Relaxed surfaces of Mg4Ni6AsGe2O16 (Cm)

Miller indices refer to the conventional cell with roughly a = 10.3 Å, b = 5.9 Å, c = 10.2 Å, beta = 109.8°. A slab's termination, or an adsorbate's site, needn't be the most stable one. Unless it was free, the lattice is the bulk crystal's, which may come from another functional.

A (20-1) slab (3 As, 6 Ge, 12 Mg, 18 Ni and 48 O atoms, net moment 11 μB), relaxed in r2SCAN with the first 43 atoms held:
87
Lattice="5.8462 0 0 2.9231 9.82 0 0 0 29.9399" pbc="T T F"
O 2.923 0.776 11.408
O 4.34 5.789 11.525
O 7.352 5.789 11.525
O 5.846 0.867 11.574
Mg 5.846 4.402 12.168
Ni 4.386 9.324 12.175
Ni 7.307 9.324 12.175
O 1.439 3.045 12.846
O 4.408 3.045 12.846
O 5.846 7.957 12.763
O 2.923 8.059 12.949
Ni 4.348 6.609 13.391
Ni 7.344 6.609 13.391
Mg 5.846 1.709 13.487
Ge 2.923 3.439 13.741
O 5.846 5.439 13.941
O 2.923 5.207 14.042
O 1.336 0.228 14.13
O 4.51 0.228 14.13
Ge 2.923 8.826 14.683
Mg 5.846 8.812 14.678
O 4.253 7.595 15.233
O 7.44 7.595 15.233
O 2.923 2.56 15.304
O 5.846 2.482 15.419
As 5.846 4.352 15.54
Mg 2.923 6.115 15.869
Ni 1.451 1.215 15.958
Ni 4.396 1.215 15.958
O 2.923 9.597 16.417
O 4.429 4.79 16.533
O 7.263 4.79 16.533
O 5.846 9.688 16.582
Mg 2.923 3.403 17.177
Ni 4.384 8.325 17.184
Ni 7.309 8.325 17.184
O 2.923 6.958 17.771
O 1.484 2.046 17.854
O 4.362 2.046 17.854
O 5.846 7.06 17.957
Ni 4.421 5.61 18.4
Ni 7.271 5.61 18.4
Mg 2.923 0.71 18.495
O 2.923 7.157 7.383
Mg 2.923 5.287 7.489
O 1.493 4.071 7.878
O 4.353 4.071 7.878
O 5.846 8.875 7.993
Ni 4.418 7.66 8.356
Ni 7.275 7.66 8.356
Mg 2.923 2.716 8.572
Ge 5.846 4.429 8.734
O 5.846 6.248 8.962
O 1.6 1.287 9.159
O 4.247 1.287 9.159
Ge 2.923 0.043 9.566
Mg 5.846 0.17 9.7
O 4.478 8.607 10.174
O 7.215 8.607 10.174
O 5.846 3.575 10.305
O 2.923 3.616 10.452
As 2.923 5.423 10.51
Mg 5.846 7.132 10.847
Ni 1.495 2.24 10.967
Ni 4.351 2.24 10.967
Ge 5.846 2.492 18.742
O 2.923 4.284 19.037
O 5.846 4.267 19.029
O 4.515 9.08 19.104
O 7.177 9.08 19.104
Mg 2.923 7.842 19.655
Ge 5.846 7.845 19.673
O 5.846 1.526 20.227
O 4.507 6.662 20.226
O 7.185 6.662 20.226
O 2.923 1.686 20.376
As 2.923 3.466 20.631
Ni 1.407 0.342 20.821
Ni 4.44 0.342 20.821
Mg 5.846 5.036 21.152
O 1.542 3.833 21.438
O 4.304 3.833 21.438
O 5.846 8.842 21.358
O 2.923 8.73 21.528
Ni 4.446 7.505 22.092
Ni 7.246 7.505 22.092
O 5.846 6.438 22.667

A (010) slab (4 As, 8 Ge, 16 Mg, 24 Ni and 64 O atoms, net moment 16 μB), relaxed in r2SCAN with the first 44 atoms held:
116
Lattice="10.1437 0 0 3.2083 9.6972 0 0 0 26.0582" pbc="T T F"
O 1.695 1.236 11.568
O 6.738 1.209 11.568
Mg 3.368 2.474 11.568
Ge 6.745 3.003 11.568
O 5.06 3.614 11.568
O 10.213 3.716 11.568
Ge 11.74 4.843 11.568
O 8.354 5.92 11.568
O 3.119 5.973 11.568
As 6.667 6.738 11.568
Mg 9.979 7.218 11.568
O 11.656 8.466 11.568
O 6.511 8.665 11.568
Mg 3.215 9.69 11.568
Mg 8.288 9.695 11.568
O 2.394 3.758 12.897
O 10.949 5.928 12.904
Ni 10.94 2.422 13.028
Ni 9.189 4.826 13.018
Ni 4.161 4.872 12.992
O 5.796 6.09 12.985
Ni 12.544 7.27 13.03
O 9.134 8.435 13.006
Ni 10.793 9.675 13.04
Ni 2.557 0.024 13.066
O 4.192 1.242 13.073
O 7.53 3.587 13.052
O 9.345 1.079 13.155
O 3.998 8.606 13.161
O 1.515 1.124 14.491
O 6.749 1.071 14.491
As 5.063 1.889 14.491
Mg 8.375 2.37 14.491
O 10.052 3.618 14.491
O 4.907 3.816 14.491
Mg 1.611 4.841 14.491
Mg 6.684 4.846 14.491
O 3.299 6.084 14.491
O 8.342 6.058 14.491
Mg 4.972 7.322 14.491
Ge 8.349 7.852 14.491
O 6.664 8.463 14.491
O 11.817 8.565 14.491
Ge 13.344 9.692 14.491
O 4.152 1.238 7.234
O 9.203 8.324 7.218
O 9.016 0.945 7.337
Ni 2.565 7.448 7.255
O 4.085 8.616 7.264
Ni 2.63 0.089 7.371
Ni 10.609 9.518 7.392
O 2.915 6.029 8.384
Ge 10.106 0.079 8.521
O 5.095 3.479 8.529
O 1.526 1.069 8.649
O 6.633 1.261 8.579
As 4.973 1.795 8.577
O 8.211 6.02 8.65
Ge 8.339 7.775 8.617
O 6.625 8.42 8.559
O 11.798 8.494 8.633
Mg 8.529 2.341 8.687
O 10.019 3.624 8.731
Mg 11.569 4.767 8.708
Mg 4.884 7.403 8.685
Mg 6.686 4.786 8.845
O 5.432 5.897 9.579
Ni 4.065 4.726 9.94
O 3.921 8.612 9.93
O 9.323 1.046 9.985
O 4.221 1.258 10.042
Ni 10.926 2.407 10.072
O 7.557 3.526 10.073
Ni 9.163 4.84 10.078
Ni 12.514 7.241 10.083
O 9.117 8.447 10.12
Ni 5.713 9.681 10.08
Ni 10.768 9.681 10.116
O 2.378 3.73 10.206
O 10.93 5.938 10.234
O 9.326 1.089 15.824
O 7.513 3.599 15.938
Ni 9.164 4.832 15.942
O 3.982 8.579 15.853
Ni 10.91 2.393 15.975
Ni 4.109 4.832 15.978
O 5.825 6.107 16.016
Ni 12.53 7.256 15.986
O 9.161 8.374 15.985
Ni 10.767 9.689 15.981
O 2.317 3.764 16.128
O 10.928 5.894 16.073
Ni 5.67 9.574 16.118
O 3.828 1.049 16.479
Mg 8.29 9.635 17.214
O 11.623 8.472 17.327
O 6.607 1.172 17.409
Mg 3.28 2.554 17.373
Ge 6.735 2.927 17.441
O 10.194 3.645 17.426
O 3.13 5.918 17.41
Mg 10.133 7.19 17.371
Mg 13.173 9.616 17.35
O 5.021 3.572 17.499
Ge 11.71 4.927 17.537
O 8.238 6.109 17.479
As 6.577 6.643 17.482
O 6.699 8.328 17.529
O 1.31 1.18 17.674
Ni 9.005 4.669 18.666
Ni 4.234 4.937 18.687
O 10.62 5.794 18.721
Ni 0.961 2.599 18.803
O 7.599 3.476 18.84
O 2.48 3.767 18.794
O 5.756 6.086 18.825

A (111) slab (3 As, 6 Ge, 12 Mg, 18 Ni and 48 O atoms, net moment 9 μB), relaxed in r2SCAN with the first 29 atoms held:
87
Lattice="5.8845 0 0 0.1388 11.707 0 0 0 25.8678" pbc="T T F"
As 4.476 0.094 11.334
O 1.69 7.4 12.214
O 1.69 1.546 12.414
Ni 0.2 2.984 12.419
Mg 3.177 2.979 12.425
O 1.692 4.45 12.408
Mg 0.219 5.943 12.415
Ni 3.161 5.932 12.406
O 4.62 7.423 12.405
Ni 0.243 8.9 12.377
Mg 3.143 8.89 12.392
O 4.682 10.338 12.354
O 1.742 10.373 12.442
O 4.69 1.553 12.491
O 4.64 4.47 12.601
Ge 1.647 0.126 13.482
O 0.166 8.799 14.352
O 0.215 0.081 14.534
O 3.127 0.102 14.495
Ni 4.643 1.553 14.49
O 0.115 3.149 14.505
O 3.312 3.151 14.509
Ni 1.709 4.489 14.495
Ge 4.654 4.487 14.495
O 0.107 5.827 14.489
O 3.308 5.823 14.481
Ni 4.639 7.421 14.516
O 3.186 8.851 14.504
Mg 4.717 10.355 14.5
As 1.619 2.947 7.176
O 4.614 10.319 7.918
Ni 3.082 0.08 8.226
O 1.567 1.477 8.222
O 1.646 4.455 8.209
Mg 5.864 0.032 8.274
O 4.521 1.526 8.304
O 4.581 4.467 8.316
Ni 3.172 5.838 8.337
Mg 0.111 5.864 8.342
O 4.594 7.368 8.261
Ni 0.123 8.929 8.286
Mg 3.192 8.938 8.275
O 1.642 10.322 8.271
O 1.661 7.355 8.374
Ge 4.556 2.993 9.287
O 3.114 11.672 10.195
Mg 1.604 1.532 10.326
O 0.16 2.988 10.325
Ni 1.649 4.417 10.303
O 0.338 6.05 10.345
O 3 6.037 10.334
Ge 1.673 7.382 10.298
Ni 4.607 7.384 10.322
O 0.326 8.714 10.315
O 3.009 8.715 10.319
Ni 1.669 10.315 10.337
O 0.064 0.023 10.361
O 3.107 2.969 10.352
As 1.68 8.798 15.398
O 4.641 4.471 16.377
O 1.667 7.427 16.362
O 1.715 10.212 16.369
Ni 3.116 0.038 16.54
O 1.69 4.454 16.508
O 4.717 10.318 16.543
Mg 0.161 0.05 16.572
O 1.673 1.511 16.628
O 4.601 1.517 16.564
Ni 0.218 3.012 16.565
Mg 3.169 3.028 16.573
Ni 3.197 5.964 16.616
O 4.654 7.44 16.581
Mg 0.16 5.932 16.703
Ge 4.682 8.892 17.68
Ge 1.675 1.541 18.485
O 2.964 5.825 18.514
Ni 1.768 10.318 18.509
O 0.369 0.235 18.627
O 2.972 0.208 18.588
Ni 4.614 1.55 18.633
O 0.379 2.844 18.618
Ni 1.724 4.503 18.61
O 0.544 5.857 18.624
O 0.325 8.898 18.554
O 3.163 8.892 18.564
O 2.976 2.822 18.65
Mg 1.756 7.422 18.657

A (10-1) slab (3 As, 6 Ge, 12 Mg, 18 Ni and 48 O atoms, net moment 11 μB), relaxed in r2SCAN with the first 29 atoms held:
87
Lattice="5.8462 0 0 0 11.9221 0 0 0 25.6572" pbc="T T F"
O 1.417 1.462 11.332
O 4.429 1.462 11.332
Mg 2.923 2.943 11.285
O 1.593 4.554 11.33
O 4.253 4.554 11.33
Mg 0 5.891 11.337
Ge 2.923 5.901 11.348
Mg 2.923 11.855 11.333
O 1.587 7.243 11.36
O 4.259 7.243 11.36
Mg 2.923 8.857 11.398
O 1.484 10.339 11.378
O 4.362 10.339 11.378
Ge 0 10.321 12.355
O 2.923 5.873 13.245
O 2.923 0.129 13.378
Ni 1.425 1.422 13.37
Ni 4.421 1.422 13.37
O 2.923 2.91 13.366
Ni 1.462 4.397 13.407
Ni 4.384 4.397 13.407
O 0 5.886 13.434
Ni 1.472 7.371 13.433
Ni 4.374 7.371 13.433
O 0 8.866 13.405
O 0 11.798 13.371
O 2.923 8.747 13.476
O 0 2.923 13.577
As 2.923 10.393 14.372
Mg 0 2.826 7.247
Mg 0 6.002 7.212
O 1.306 7.646 7.221
O 4.541 7.646 7.221
Mg 2.923 8.934 7.249
O 1.415 1.361 7.258
O 4.431 1.361 7.258
O 1.18 4.411 7.305
O 4.666 4.411 7.305
O 1.298 10.253 7.268
O 4.548 10.253 7.268
Mg 0 11.861 7.282
Ge 0 8.931 7.412
Ge 2.923 1.422 8.139
O 2.923 2.874 9.24
Ni 1.486 4.414 9.174
Ni 4.36 4.414 9.174
O 0 5.966 9.315
Ni 1.466 7.408 9.298
Ni 4.38 7.408 9.298
O 0 8.936 9.264
O 2.923 8.937 9.331
Ni 1.472 10.429 9.324
Ni 4.374 10.429 9.324
O 2.923 11.895 9.298
O 0 0.025 9.44
O 0 2.862 9.405
O 2.923 5.93 9.445
As 0 1.471 10.35
O 1.328 1.542 15.445
O 4.518 1.542 15.445
Mg 2.923 2.881 15.449
O 1.508 10.375 15.448
O 4.338 10.375 15.448
Mg 0 11.84 15.406
Ge 0 2.892 15.499
O 1.328 4.238 15.471
O 4.519 4.238 15.471
Mg 0 5.885 15.506
O 1.444 7.345 15.499
O 4.402 7.345 15.499
Mg 0 8.825 15.461
Ge 2.923 7.354 16.521
O 0 2.883 17.399
O 0 11.779 17.447
Ni 1.521 1.291 17.473
Ni 4.325 1.291 17.473
O 2.923 2.892 17.501
Ni 1.523 4.433 17.467
Ni 4.323 4.433 17.467
O 2.923 5.843 17.482
O 2.923 8.85 17.492
O 0 8.902 17.525
Ni 1.538 10.326 17.477
Ni 4.309 10.326 17.477
O 0 5.843 17.588
O 2.923 11.812 17.758
As 0 7.397 18.564
